Relaxed point defects in CdCrO4 (Cmcm)

Each is one defect in a periodic cell, named by the atoms that it adds and removes. Nearby atoms may have rearranged, and its site needn't be the most stable one. Unless it was free, the lattice is the bulk crystal's, which may come from another functional.

O in place of one Cd atom (Cd11Cr12O49, charge -4), loosely relaxed in r2SCAN:
72
Lattice="8.5176 -4.3486 0 0 8.6972 6.9633 0 -8.6972 6.9633" pbc="T T T"
O 6.874 -4.546 1.822
Cr 2.929 -1.22 1.84
O 4.364 -0.324 1.769
O 1.707 -0.169 1.969
O 5.635 -6.508 3.08
O 8.514 -2.082 3.059
O 2.931 -2.184 3.162
Cd 8.492 -4.281 3.299
Cd 2.863 -4.368 3.48
Cd 5.742 -0.002 3.482
O 0.008 -2.154 3.896
O 5.69 -2.247 3.907
O 2.856 2.108 3.864
O 7.194 -8.437 5.192
Cr 2.901 -7.475 5.222
O 1.406 -4.05 5.203
O 7.08 -4.112 5.213
Cr 5.703 -3.159 5.241
Cr 0.024 -3.105 5.207
O 4.175 0.204 5.207
O 7.083 0.18 5.235
O 1.428 0.259 5.193
Cr 2.819 1.191 5.198
O 1.349 4.495 5.242
O 4.329 -8.389 5.261
O 4.331 -4.122 5.258
Cr 8.493 1.138 5.254
O 5.738 -10.939 6.489
O 2.829 2.115 6.529
O 2.809 -6.563 6.581
O 0.005 -2.215 6.568
O 5.7 -2.229 6.575
O 8.494 1.991 6.582
Cd 5.728 -8.744 6.963
Cd 2.85 -4.381 6.97
Cd -0.001 0 6.963
Cd 5.666 0.033 6.956
Cd 2.787 4.4 6.963
O 0.022 -6.342 7.346
O 5.706 2.217 7.347
O 5.688 -6.461 7.394
O 2.815 -2.119 7.35
O 8.509 -2.133 7.358
O 2.777 6.595 7.438
O 7.166 -8.843 8.683
Cr 0.022 -5.487 8.674
Cr 5.697 -5.538 8.727
O 4.34 -4.553 8.719
O 7.088 -4.606 8.732
O 1.432 -4.528 8.691
Cr 2.813 -1.19 8.684
Cr 8.491 -1.242 8.718
O 7.108 -0.297 8.723
O 1.435 -0.237 8.714
O 4.185 -0.225 8.666
Cr 5.616 3.13 8.705
O 4.187 4.043 8.664
O 1.322 4.091 8.733
O 8.507 -2.191 10.03
O 2.828 -2.101 10.019
O 5.662 -6.456 10.06
Cd 2.775 -4.346 10.443
Cd 5.651 0.022 10.445
Cd 0.023 -0.065 10.627
O 5.586 -2.163 10.764
O 2.879 2.162 10.846
O 0.002 -2.263 10.872
O 6.81 -4.177 11.96
Cr 5.587 -3.126 12.087
O 1.642 0.203 12.106
O 4.153 -4.022 12.157
O 0.006 -0.003 13.924

O in place of one Cd atom (Cd11Cr12O49, charge +1, atomic moments summing to 0.9 μB), loosely relaxed in r2SCAN:
72
Lattice="8.5176 -4.3486 0 0 8.6972 6.9633 0 -8.6972 6.9633" pbc="T T T"
O 4.288 -0.322 1.734
Cr 2.894 -1.239 1.785
O 1.588 -0.236 1.822
O 6.943 -4.582 1.871
O 5.625 -6.515 3.145
O 2.891 -2.153 3.115
O 0.072 2.241 3.127
Cd 8.507 -4.321 3.418
Cd 2.835 -4.395 3.504
Cd 5.695 0.023 3.5
O 0.01 -2.224 3.898
O 5.691 -2.192 3.923
O 2.864 2.126 3.879
O 7.126 -8.451 5.216
O 1.369 -4.143 5.198
O 4.295 -4.086 5.248
O 7.055 -4.076 5.217
Cr 0 -3.159 5.21
Cr 5.679 -3.123 5.243
O 1.501 0.221 5.165
O 4.263 0.269 5.219
Cr 2.858 1.2 5.198
O 1.327 4.738 5.232
Cr 0.067 5.768 5.177
O 4.136 -8.525 5.355
Cr 2.773 -7.629 5.378
O 7.194 0.598 5.354
O 5.728 -11.029 6.535
O 0.023 -2.257 6.549
O 2.815 2.108 6.535
O 0.332 6.98 6.542
O 5.693 -2.19 6.567
O 2.734 -6.7 6.663
Cd 2.788 -4.272 6.947
Cd 0.05 0 6.893
Cd 5.816 -8.833 7.015
Cd 5.575 0.026 7.031
Cd 2.911 4.312 7.002
O 5.598 -6.561 7.288
O 0.006 -6.404 7.436
O 2.817 -2.037 7.409
O 0.004 2.238 7.379
O 5.741 2.229 7.415
O 2.79 6.547 7.387
O 7.007 -4.63 8.516
Cr 5.641 -5.605 8.586
O 4.28 -4.635 8.608
O 1.419 -4.548 8.716
Cr 8.509 -1.165 8.686
O 7.137 -0.208 8.661
O 1.368 4.135 8.683
O 7.175 -8.906 8.799
Cr 0.04 -5.532 8.752
Cr 2.784 -1.154 8.759
O 1.389 -0.21 8.762
O 4.147 -0.183 8.792
Cr 5.66 3.121 8.777
O 4.236 4.042 8.761
O 5.691 -6.472 9.951
O 2.794 -2.098 10.071
O 8.496 -2.048 10.051
Cd 8.291 -4.236 10.295
Cd 2.881 -4.357 10.385
Cd 5.698 -0.009 10.457
O 0.057 -2.194 10.742
O 5.596 -2.211 10.834
O 2.706 1.964 11.022
O 6.9 -4.219 11.984
Cr 5.623 -3.192 12.128
O 4.193 -4.091 12.162
O 1.265 -0.06 12.226
O 0.549 -0.372 13.407

O in place of one Cd atom (Cd11Cr12O49, charge -1, atomic moments summing to 0.9 μB), loosely relaxed in r2SCAN:
72
Lattice="8.5176 -4.3486 0 0 8.6972 6.9633 0 -8.6972 6.9633" pbc="T T T"
O 6.494 -3.853 1.431
O 7.431 -4.801 1.572
O 4.34 -0.315 1.749
Cr 2.924 -1.223 1.78
O 1.658 -0.204 1.889
O 5.76 -6.405 2.934
O 8.498 -2.163 3.012
O 2.941 -2.194 3.091
Cd 2.801 -4.373 3.492
Cd 5.741 -0.021 3.464
Cd 0.242 0.073 3.549
O 5.698 -2.281 3.892
O 0.052 -2.162 3.883
O 2.829 2.092 3.936
O 4.312 -8.397 5.22
O 7.173 -8.406 5.161
Cr 2.885 -7.49 5.194
O 4.35 -4.179 5.206
O 7.114 -4.152 5.171
O 1.391 -4.068 5.23
Cr 5.718 -3.219 5.204
Cr 0.022 -3.104 5.204
O 4.25 0.237 5.238
O 7.095 0.191 5.23
Cr 8.48 1.166 5.222
O 1.329 4.526 5.183
Cr 2.889 1.206 5.284
O 1.522 0.236 5.37
O 5.703 -10.912 6.495
O 2.817 -6.58 6.539
O 8.497 2.025 6.547
O 8.513 -6.564 6.552
O 5.715 -2.327 6.555
O 2.916 2.149 6.59
Cd 5.725 -8.71 6.946
Cd 2.73 4.427 6.908
Cd 2.864 -4.382 6.964
Cd 8.487 -4.347 7.018
Cd 5.691 -0.106 6.952
O 0.021 -6.382 7.322
O 5.641 2.23 7.252
O 5.7 -6.456 7.392
O 2.836 -2.118 7.369
O 8.509 -2.107 7.366
O 2.823 6.599 7.378
Cr 5.61 3.15 8.55
O 4.121 3.883 8.632
O 7.183 -8.896 8.67
Cr 0.025 -5.544 8.655
Cr 5.689 -5.547 8.729
O 1.424 -4.594 8.692
O 4.326 -4.574 8.711
Cr 2.833 -1.188 8.693
Cr 8.494 -1.204 8.709
O 7.107 -0.254 8.713
O 1.454 -0.244 8.726
O 4.207 -0.212 8.671
O 1.324 4.129 8.708
O 7.072 -4.599 8.757
O 2.851 -2.101 10.021
O 0 2.218 10.027
O 5.654 -6.472 10.052
Cd 2.816 -4.356 10.433
Cd 5.651 -0.001 10.434
Cd 0.01 -0.023 10.567
O 5.643 -2.211 10.785
O 2.896 2.14 10.818
O 8.478 -6.592 10.859
O 6.911 -4.148 12.083
Cr 5.634 -3.138 12.12
O 1.606 0.205 12.094
O 4.215 -4.055 12.165

O in place of one Cr atom (Cd12Cr11O49, charge -2), loosely relaxed in r2SCAN:
72
Lattice="8.5176 -4.3486 0 0 8.6972 6.9633 0 -8.6972 6.9633" pbc="T T T"
Cd 8.498 -4.32 0.027
O 6.989 -4.597 1.737
Cr 2.795 -1.276 1.736
O 1.38 -0.375 1.74
O 4.069 -0.242 1.734
O 8.477 -2.144 2.89
O 5.677 -6.484 3.073
O 2.849 -2.189 3.078
Cd 5.747 0 3.437
Cd 2.865 -4.388 3.506
Cd 8.492 -4.323 3.451
O 8.509 -6.565 3.84
O 5.606 -2.279 3.935
O 2.836 2.087 3.876
O 7.142 -8.455 5.16
O 1.371 -4.105 5.156
O 7.049 -4.125 5.212
Cr -0.001 -3.15 5.163
O 1.459 0.229 5.194
O 4.233 0.208 5.16
Cr 2.855 1.166 5.188
O 4.239 -8.486 5.288
Cr 2.859 -7.532 5.257
O 4.277 -4.137 5.311
Cr 5.656 -3.184 5.262
O 7.139 0.242 5.285
Cr 8.515 1.194 5.279
O 1.364 4.581 5.287
O 5.605 -10.982 6.51
O 0.012 -2.233 6.491
O 2.878 2.085 6.526
O 2.832 -6.615 6.572
O 5.708 -2.249 6.583
O 8.51 2.128 6.603
Cd 5.66 -0.023 6.95
Cd 2.86 4.31 6.936
Cd 5.759 -8.707 7.012
Cd 2.762 -4.329 7.033
Cd 0.021 -0.031 6.958
O 5.586 -6.401 7.362
O 2.945 -1.977 7.369
O 0.01 2.219 7.366
O 5.676 2.217 7.359
O 2.845 6.513 7.354
O 8.46 -10.836 7.555
O 8.488 -10.121 8.707
O 6.948 -8.712 8.711
Cr 5.701 -5.504 8.705
O 7.167 -4.646 8.704
O 4.464 -4.413 8.702
O 1.554 -4.249 8.709
Cr 2.893 -1.081 8.704
O 7.157 -0.257 8.704
O 1.496 -0.148 8.7
O 4.258 -0.082 8.703
Cr 0.01 3.131 8.702
Cr 5.651 3.118 8.699
O 1.388 4.077 8.704
O 4.264 4.059 8.7
O 2.942 -1.972 10.043
O 0.009 2.213 10.033
O 5.583 -6.396 10.051
Cd 2.766 -4.323 10.379
Cd 0.023 -0.037 10.448
Cd 5.66 -0.024 10.458
O 5.708 -2.253 10.826
O 0.012 -2.238 10.916
O 2.883 2.086 10.884
O 4.278 -4.144 12.101
Cr 5.657 -3.189 12.145
O 7.051 -4.127 12.195
O 1.465 0.223 12.208

O in place of one Cr atom (Cd12Cr11O49, charge -4), loosely relaxed in r2SCAN:
72
Lattice="8.5176 -4.3486 0 0 8.6972 6.9633 0 -8.6972 6.9633" pbc="T T T"
O 7.071 -4.503 1.749
O 4.27 -0.353 1.74
Cr 2.836 -1.171 1.757
O 1.514 -0.122 1.772
O 5.74 -6.408 3.072
O 2.786 -2.096 3.092
Cd 2.921 -4.286 3.515
Cd 8.456 -3.964 3.534
Cd 6.313 -0.509 3.458
O 2.782 2.002 3.828
O 5.425 -2.558 3.896
O 0.022 -1.972 3.887
O 8.087 -1.931 4.042
O 7.157 -8.335 5.04
O 1.372 -3.992 5.079
Cr 0.015 -3.025 5.12
O 4.265 0.175 5.11
O 4.247 -8.461 5.208
Cr 2.89 -7.476 5.21
Cr 2.902 1.129 5.179
Cr 5.568 -3.28 5.344
O 1.518 0.186 5.293
O 6.896 -4.283 5.352
O 7.103 0.477 5.393
O 1.27 4.644 5.449
Cr 0.005 5.709 5.407
O 4.174 -4.193 5.514
O 0.022 -2.23 6.523
O 5.697 -2.196 6.544
O 2.976 2.107 6.487
O 2.862 -6.614 6.568
O 0.035 6.7 6.692
Cd 5.787 -8.801 6.889
Cd 5.59 0.045 6.944
Cd 2.931 4.343 6.891
O 8.458 -10.606 6.983
Cd 0.036 -8.438 6.963
Cd 8.516 -4.382 6.971
O 5.756 -6.595 7.23
Cd 2.691 -4.345 7.197
O 3.049 -1.943 7.348
O 0.024 2.208 7.379
O 5.738 2.312 7.375
O 2.78 6.581 7.397
O 7.901 -10.476 8.292
O 7.305 -9.152 8.413
O 7.195 -0.214 8.648
Cr 5.774 -5.834 8.675
O 7.107 -4.767 8.711
O 1.498 -3.772 8.729
Cr 2.906 -1.063 8.694
O 1.471 -0.154 8.692
O 4.252 0.004 8.702
Cr 0.038 3.159 8.684
Cr 5.723 3.217 8.712
O 1.434 4.077 8.683
O 4.315 4.145 8.707
O 4.416 -4.962 8.791
O 5.882 -6.93 9.877
O 3.005 -1.93 10.008
O 0 2.261 10.031
Cd 1.129 -5.16 10.132
Cd 0.01 -0.008 10.399
Cd 5.679 -0.006 10.392
O 5.652 -2.236 10.782
O 2.924 2.191 10.867
O 0.095 -2.168 10.981
O 4.355 -4.194 12.127
O 7.072 -4.114 12.11
Cr 5.656 -3.201 12.098
O 1.506 0.287 12.123
O 5.615 -2.302 13.448

O in place of one Cr atom (Cd12Cr11O49, charge -1, atomic moments summing to 0.8 μB), loosely relaxed in r2SCAN:
72
Lattice="8.5176 -4.3486 0 0 8.6972 6.9633 0 -8.6972 6.9633" pbc="T T T"
Cd 8.517 -4.322 0.04
O 7.005 -4.617 1.738
Cr 2.84 -1.262 1.737
O 1.451 -0.323 1.74
O 4.172 -0.277 1.736
O 8.484 -2.133 2.898
O 5.668 -6.496 3.072
O 2.858 -2.176 3.075
Cd 8.513 -4.322 3.438
Cd 2.853 -4.383 3.488
Cd 5.752 -0.024 3.463
O 0.001 -2.225 3.832
O 5.628 -2.264 3.906
O 2.838 2.098 3.879
O 7.145 -8.45 5.166
O 1.375 -4.1 5.169
O 7.058 -4.113 5.195
Cr 5.665 -3.179 5.235
Cr 0.001 -3.141 5.163
O 1.457 0.236 5.199
O 4.222 0.21 5.177
Cr 2.849 1.171 5.197
O 4.227 -8.483 5.272
Cr 2.851 -7.525 5.252
O 4.292 -4.14 5.271
O 7.142 0.244 5.277
O 1.372 4.587 5.272
Cr 0 5.549 5.279
O 5.628 -10.967 6.541
O 0.005 -2.211 6.48
O 2.865 2.085 6.533
O 2.835 -6.603 6.574
O 5.697 -2.252 6.559
O 0 6.465 6.611
Cd 5.762 -8.723 6.985
Cd 2.776 -4.357 6.985
Cd 8.517 -4.365 6.958
Cd 5.658 -0.025 6.956
Cd 2.85 4.313 6.953
O 5.603 -6.431 7.364
O 2.912 -2.046 7.366
O 0.002 2.217 7.367
O 5.669 2.205 7.361
O 2.855 6.525 7.359
O 8.473 -10.827 7.548
O 8.502 -10.145 8.706
O 7.051 -8.473 8.71
Cr 5.673 -5.529 8.703
O 7.1 -4.627 8.705
O 4.365 -4.5 8.702
O 1.483 -4.086 8.704
Cr 8.516 -1.218 8.702
Cr 2.866 -1.146 8.702
O 7.141 -0.264 8.704
O 1.472 -0.213 8.702
O 4.225 -0.151 8.702
Cr 5.654 3.109 8.7
O 1.373 4.083 8.702
O 4.272 4.059 8.701
O 5.6 -6.433 10.041
O 2.912 -2.047 10.038
O 0.003 2.211 10.033
Cd 2.778 -4.355 10.423
Cd 0.002 -0.02 10.449
Cd 5.657 -0.027 10.452
O 5.698 -2.252 10.853
O 0.005 -2.215 10.927
O 2.867 2.091 10.882
O 4.294 -4.145 12.139
O 7.059 -4.119 12.211
Cr 5.667 -3.183 12.175
O 1.461 0.232 12.207

O in place of one Cr atom (Cd12Cr11O49, charge -3, atomic moments summing to 0.9 μB), loosely relaxed in r2SCAN:
72
Lattice="8.5176 -4.3486 0 0 8.6972 6.9633 0 -8.6972 6.9633" pbc="T T T"
O 7.094 -4.528 1.753
Cr 2.885 -1.168 1.777
O 4.347 -0.38 1.768
O 1.579 -0.1 1.779
O 5.735 -6.418 3.08
O 2.802 -2.085 3.109
Cd 6.338 -0.485 3.416
Cd 2.912 -4.285 3.511
Cd 8.476 -3.97 3.54
O 5.442 -2.514 3.912
O 0.024 -1.972 3.888
O 8.112 -1.899 3.871
O 2.819 2.024 3.854
O 7.153 -8.331 5.055
O 1.369 -3.984 5.093
Cr 0.011 -3.017 5.126
O 4.261 0.175 5.136
O 4.223 -8.449 5.173
Cr 2.865 -7.47 5.191
Cr 2.911 1.139 5.205
O 6.926 -4.237 5.342
Cr 5.574 -3.266 5.342
O 1.517 0.213 5.305
O 7.124 0.425 5.388
O 1.307 4.627 5.4
Cr 0.014 5.672 5.403
O 4.194 -4.207 5.478
O 5.625 -10.923 6.497
O 2.852 -6.6 6.545
O 0.005 -2.213 6.523
O 2.987 2.106 6.517
O 5.675 -2.208 6.566
O 0.053 6.622 6.715
Cd 5.724 -8.714 6.869
Cd 2.93 4.344 6.912
Cd 0.081 -8.531 6.993
Cd 8.507 -4.372 6.991
Cd 5.591 0.03 6.955
O 0.006 -6.293 7.056
Cd 2.7 -4.344 7.148
O 5.744 -6.535 7.222
O 2.996 -1.984 7.343
O 0.032 2.218 7.364
O 5.735 2.289 7.392
O 2.808 6.587 7.419
O 7.714 -10.487 8.183
O 7.374 -9.121 8.323
O 1.334 -3.841 8.616
O 7.194 -0.216 8.646
Cr 5.733 -5.794 8.676
O 7.055 -4.721 8.728
Cr 2.882 -1.117 8.701
O 1.454 -0.202 8.713
O 4.233 -0.07 8.72
Cr 0.04 3.16 8.677
Cr 5.732 3.204 8.72
O 1.432 4.088 8.682
O 4.337 4.146 8.719
O 4.349 -4.951 8.793
O 5.871 -6.906 9.859
O 2.953 -2.021 9.996
O 0.004 2.256 10.018
Cd 1.271 -5.128 10.199
Cd 8.491 -4.347 10.416
Cd 5.693 -0.017 10.387
O 5.672 -2.245 10.797
O 2.879 2.185 10.844
O 0.066 -2.166 11
Cr 5.676 -3.167 12.139
O 1.486 0.284 12.129
O 4.379 -4.162 12.178
O 7.094 -4.082 12.181

O in place of one Cr atom (Cd12Cr11O49, charge +1, atomic moments summing to 0.9 μB), loosely relaxed in r2SCAN:
72
Lattice="8.5176 -4.3486 0 0 8.6972 6.9633 0 -8.6972 6.9633" pbc="T T T"
Cd 0.024 0.032 0.039
O 7.076 -4.565 1.744
Cr 2.882 -1.184 1.738
O 4.299 -0.272 1.741
O 1.521 -0.184 1.738
O 8.488 -1.859 2.903
O 5.695 -6.465 3.061
O 2.848 -2.105 3.06
Cd 0.021 0.03 3.445
Cd 2.857 -4.35 3.482
Cd 5.772 -0.049 3.491
O 5.622 -2.258 3.883
O 0.001 -2.231 3.852
O 2.875 2.083 3.865
O 4.213 -8.497 5.232
O 7.129 -8.455 5.178
Cr 2.852 -7.518 5.241
Cr 8.509 -7.494 5.181
O 1.367 -4.107 5.187
O 4.301 -4.145 5.248
O 7.073 -4.085 5.179
Cr 5.661 -3.168 5.218
O 4.211 0.2 5.212
O 1.439 0.262 5.19
Cr 2.853 1.177 5.202
O 7.148 0.249 5.267
O 1.386 4.596 5.255
Cr 0.008 5.557 5.264
O 8.499 -6.576 6.509
O 5.676 -2.248 6.544
O 2.859 2.103 6.527
O 5.621 -10.959 6.563
O 2.871 -6.619 6.584
O 0.017 6.47 6.594
Cd 5.751 -8.741 6.954
Cd 2.751 -4.405 6.962
Cd 8.493 -4.358 6.955
Cd 5.656 -0.011 6.97
Cd 2.854 4.34 6.97
O 5.659 -6.503 7.372
O 2.818 -2.169 7.379
O 0.005 2.22 7.375
O 5.703 2.237 7.375
O 2.858 6.593 7.377
O 8.517 -10.552 7.533
O 8.504 -9.864 8.702
O 7.306 -8.782 8.684
Cr 5.637 -5.583 8.7
O 4.234 -4.647 8.703
O 7.005 -4.61 8.703
O 1.211 -4.435 8.724
Cr 2.814 -1.244 8.704
O 1.433 -0.291 8.701
O 4.188 -0.276 8.701
O 7.135 -0.259 8.702
Cr 0 3.138 8.704
Cr 5.698 3.154 8.702
O 1.382 4.093 8.706
O 4.313 4.101 8.702
O 5.661 -6.51 10.024
O 2.825 -2.161 10.035
O 8.514 -2.129 10.033
Cd 2.769 -4.4 10.443
Cd 8.495 -4.357 10.448
Cd 5.65 -0.016 10.429
O 5.682 -2.254 10.865
O 0.002 -2.221 10.9
O 2.863 2.108 10.884
O 4.303 -4.149 12.161
O 7.078 -4.087 12.235
Cr 5.667 -3.173 12.193
O 1.441 0.265 12.212

Cd in place of one O atom (Cd13Cr12O47, charge +2), loosely relaxed in r2SCAN:
72
Lattice="8.5176 -4.3486 0 0 8.6972 6.9633 0 -8.6972 6.9633" pbc="T T T"
O 1.466 -0.302 1.719
O 7.036 -4.643 1.763
Cr 2.856 -1.237 1.759
O 4.21 -0.243 1.753
O 0.015 1.982 2.429
O 5.633 -6.482 3.107
O 2.854 -2.105 3.12
Cd 2.914 -4.315 3.482
Cd 0.022 -0.029 3.474
Cd 5.651 0.012 3.482
O 8.514 -6.622 3.834
O 5.782 -2.207 3.861
O 2.843 2.124 3.89
O 4.123 -8.479 5.233
O 7.149 -8.5 5.237
Cr 8.513 -7.474 5.19
Cr 2.822 -7.439 5.226
O 1.349 -4.149 5.242
O 4.37 -4.082 5.169
O 7.12 -4.089 5.21
Cr 5.753 -3.125 5.188
O 1.458 0.233 5.193
O 4.212 0.246 5.231
O 7.152 0.178 5.186
Cr 2.834 1.195 5.217
O 1.385 4.52 5.179
Cr 0.009 5.476 5.223
Cd 8.48 -10.476 5.753
O 2.849 -6.459 6.516
O 8.51 -6.54 6.492
O 5.732 -2.226 6.531
O 5.668 -10.829 6.553
O 2.8 2.094 6.56
O 0.015 6.301 6.617
Cd 3.018 -4.221 6.939
Cd 5.552 -8.587 6.967
Cd 0.043 0.028 6.962
Cd 5.689 -0.025 6.967
Cd 8.481 4.108 7.038
Cd 2.766 4.293 6.994
O 5.683 -6.394 7.323
O 2.799 -2.05 7.316
O 5.678 2.178 7.398
O 2.874 6.514 7.414
O 0.002 2.156 7.675
Cr 0.015 -5.413 8.481
O 7.157 -8.884 8.595
O 1.403 -4.558 8.57
Cr 5.702 -5.526 8.691
O 4.328 -4.566 8.738
O 7.072 -4.568 8.696
Cr 2.82 -1.194 8.691
O 4.206 -0.258 8.705
O 1.461 -0.216 8.737
Cr 5.651 3.105 8.719
O 4.288 4.074 8.68
O 7.138 -0.242 8.793
O 1.34 4.121 8.821
Cr 8.5 -1.182 8.92
O 5.723 -6.479 9.993
O 2.811 -2.159 9.987
Cd 8.497 -4.374 10.425
O 8.485 -2.004 10.37
Cd 2.876 -4.364 10.45
Cd 5.595 0.006 10.454
O 2.846 2.132 10.839
O 0.008 -2.221 10.918
O 5.578 -2.231 10.879
O 7.132 -3.927 12.25
Cr 5.633 -3.116 12.227
O 4.333 -4.142 12.268
O 1.332 0.45 12.26

Cd in place of one O atom (Cd13Cr12O47, charge +4), loosely relaxed in r2SCAN:
72
Lattice="8.5176 -4.3486 0 0 8.6972 6.9633 0 -8.6972 6.9633" pbc="T T T"
O 7.14 -4.755 1.608
Cr 2.922 -1.193 1.734
O 4.341 -0.264 1.659
O 1.578 -0.19 1.801
O 7.87 -2.367 2.539
O 5.686 -6.464 3.072
O 2.954 -2.089 3.065
Cd 8.51 -4.445 3.422
Cd 2.885 -4.322 3.482
Cd 5.563 -0.021 3.503
O 0.078 -2.313 3.895
O 5.646 -2.205 3.862
O 2.952 2.209 3.856
O 4.387 -4.176 5.135
O 7.126 -4.042 5.147
O 7.198 0.132 5.097
O 1.473 0.328 5.091
Cr 2.828 -7.503 5.177
Cr 5.712 -3.145 5.171
O 4.202 0.276 5.248
Cr 2.853 1.265 5.181
O 1.419 4.54 5.187
Cr 0.022 5.446 5.172
O 7.155 -8.401 5.295
O 1.385 -4.13 5.314
Cr 0.045 -3.155 5.255
O 4.482 4.72 5.613
O 2.936 -6.633 6.545
O 5.671 -2.269 6.53
O 8.478 1.932 6.538
O 2.792 2.156 6.523
O 0.056 -2.114 6.562
Cd 5.478 -8.401 6.831
Cd 3.059 -4.469 6.866
Cd 5.672 -0.054 6.93
Cd 0.08 0.205 6.857
Cd 0.222 8.445 7.012
O 0.278 -6.373 7.138
Cd 2.745 4.325 7.106
O 6.122 -10.988 7.178
O 5.688 -6.219 7.247
O 5.577 2.139 7.368
O 0.058 2.319 7.433
O 2.826 6.588 7.369
O 2.782 -2.384 7.514
Cr 7.567 -10.412 8.088
O 7.319 -8.772 8.363
Cd 8.395 -6.844 8.69
Cr 5.694 -5.462 8.674
O 7.146 -4.608 8.731
O 1.359 -0.522 8.725
O 4.158 -0.381 8.702
O 7.089 -0.208 8.687
Cr 5.682 3.089 8.666
O 4.362 4.121 8.698
O 4.307 -4.538 8.806
Cr 2.839 -1.364 8.773
Cr 8.488 -1.122 8.767
O 1.322 4.211 8.827
O 5.791 -6.556 9.865
O 2.856 -2.225 10.149
O 8.435 -2.031 10.105
Cd 5.718 0.042 10.405
Cd 0.054 0.166 10.509
Cd 3.178 -4.319 10.734
O 0.033 -2.207 10.828
O 2.74 2.124 10.838
O 5.809 -2.056 11.412
O 4.186 0.214 12.031
O 1.468 0.213 12.216
O 7.134 -4.109 12.332
Cr 5.874 -3.106 12.604

Cd in place of one O atom (Cd13Cr12O47, charge +3, atomic moments summing to 0.9 μB), loosely relaxed in r2SCAN:
72
Lattice="8.5176 -4.3486 0 0 8.6972 6.9633 0 -8.6972 6.9633" pbc="T T T"
Cd 0.192 -0.14 0.048
O 7.115 -4.761 1.641
Cr 2.888 -1.202 1.743
O 4.278 -0.252 1.684
O 1.535 -0.21 1.793
O 7.947 -2.345 2.6
O 5.676 -6.502 3.075
O 2.914 -2.103 3.075
Cd 8.5 -4.382 3.438
Cd 5.658 -0.045 3.437
Cd 2.887 -4.329 3.486
O 2.911 2.22 3.842
O 0.072 -2.261 3.886
O 5.618 -2.216 3.904
O 4.23 -8.502 5.086
O 7.208 0.158 5.129
O 1.49 0.316 5.11
Cr 2.864 -7.531 5.181
O 4.371 -4.19 5.179
O 7.108 -4.043 5.183
Cr 5.689 -3.153 5.211
Cr 0.048 -3.127 5.231
O 4.232 0.294 5.175
Cr 2.867 1.263 5.159
O 1.429 4.564 5.201
Cr 0.035 5.475 5.186
O 7.18 -8.387 5.258
O 1.4 -4.094 5.275
O 8.503 1.994 6.53
O 2.834 2.149 6.506
O 2.957 -6.679 6.561
O 5.648 -2.269 6.568
O 0.047 -2.111 6.558
Cd 5.518 -8.477 6.861
Cd 2.985 -4.515 6.877
Cd 5.656 -0.044 6.904
Cd 0.081 0.185 6.872
O 6.162 -10.939 7.098
O 0.348 -6.254 7.108
Cd 2.783 4.326 7.099
O 5.655 -6.261 7.276
O 5.579 2.136 7.37
O 0.075 2.314 7.39
O 2.824 6.581 7.374
O 2.743 -2.415 7.531
Cr 7.638 -10.419 8.116
O 7.189 -8.746 8.446
Cd 8.349 -6.908 8.682
Cr 5.663 -5.468 8.68
O 7.117 -4.615 8.721
Cr 8.5 -1.137 8.732
O 1.331 -0.542 8.738
O 4.129 -0.383 8.671
O 7.095 -0.231 8.66
Cr 5.678 3.073 8.681
O 4.353 4.104 8.723
O 4.27 -4.543 8.79
Cr 2.816 -1.374 8.774
O 1.328 4.201 8.801
O 5.748 -6.523 9.904
O 8.461 -2.059 10.06
O 2.869 -2.21 10.161
Cd 5.72 0.002 10.389
Cd 0.017 0.144 10.533
Cd 3.202 -4.308 10.75
O 0.035 -2.207 10.82
O 2.782 2.12 10.854
O 5.851 -2.077 11.314
O 1.512 0.183 12.193
O 7.17 -4.096 12.352
O 4.482 -3.955 12.575
Cr 5.883 -3.071 12.571

Cd in place of one O atom (Cd13Cr12O47, charge +1, atomic moments summing to 0.9 μB), loosely relaxed in r2SCAN:
72
Lattice="8.5176 -4.3486 0 0 8.6972 6.9633 0 -8.6972 6.9633" pbc="T T T"
O 1.462 -0.346 1.732
O 7.029 -4.665 1.759
Cr 2.861 -1.261 1.761
O 4.192 -0.249 1.758
O 0 1.918 2.478
O 5.638 -6.501 3.099
O 2.872 -2.138 3.12
Cd 5.722 0.013 3.44
Cd 2.924 -4.338 3.497
Cd 0.02 -0.038 3.489
O 8.511 -6.621 3.805
O 5.747 -2.214 3.903
O 2.83 2.12 3.891
O 7.159 -8.497 5.215
Cr 2.843 -7.465 5.217
Cr 8.513 -7.47 5.167
O 1.346 -4.143 5.218
O 4.345 -4.082 5.225
O 7.101 -4.098 5.224
Cr 5.732 -3.132 5.227
O 1.471 0.224 5.208
O 4.233 0.246 5.193
O 7.154 0.211 5.215
Cr 2.85 1.187 5.209
O 1.377 4.552 5.212
Cr 0.007 5.517 5.239
O 4.166 -8.483 5.26
Cd 8.481 -10.47 5.845
O 5.666 -10.855 6.501
O 2.822 -6.487 6.506
O 8.509 -6.534 6.471
O 5.737 -2.23 6.569
O 2.829 2.087 6.555
O 0.011 6.387 6.604
Cd 5.607 -8.602 6.995
Cd 2.937 -4.237 6.977
Cd 0.036 0.019 6.965
Cd 5.686 -0.025 6.959
Cd 8.49 4.228 7.049
Cd 2.791 4.289 6.983
O 5.643 -6.376 7.332
O 2.823 -2.022 7.314
O 5.669 2.174 7.383
O 2.887 6.5 7.406
O 0.01 2.155 7.67
Cr 0.005 -5.457 8.537
O 7.122 -8.85 8.6
O 1.412 -4.516 8.584
Cr 5.687 -5.507 8.697
O 7.079 -4.571 8.697
O 4.337 -4.52 8.742
Cr 2.831 -1.168 8.687
O 1.464 -0.198 8.729
O 4.214 -0.222 8.699
Cr 5.65 3.089 8.713
O 4.289 4.063 8.684
O 7.147 -0.242 8.791
O 1.352 4.115 8.816
Cr 8.51 -1.184 8.919
O 5.684 -6.454 10.004
O 2.831 -2.123 9.988
Cd 2.795 -4.358 10.407
Cd 8.499 -4.366 10.423
O 8.498 -1.997 10.37
Cd 5.6 -0.012 10.46
O 5.59 -2.245 10.826
O 2.878 2.116 10.83
O 0.009 -2.217 10.906
O 4.297 -4.142 12.211
O 7.099 -3.975 12.21
Cr 5.62 -3.138 12.174
O 1.371 0.4 12.219
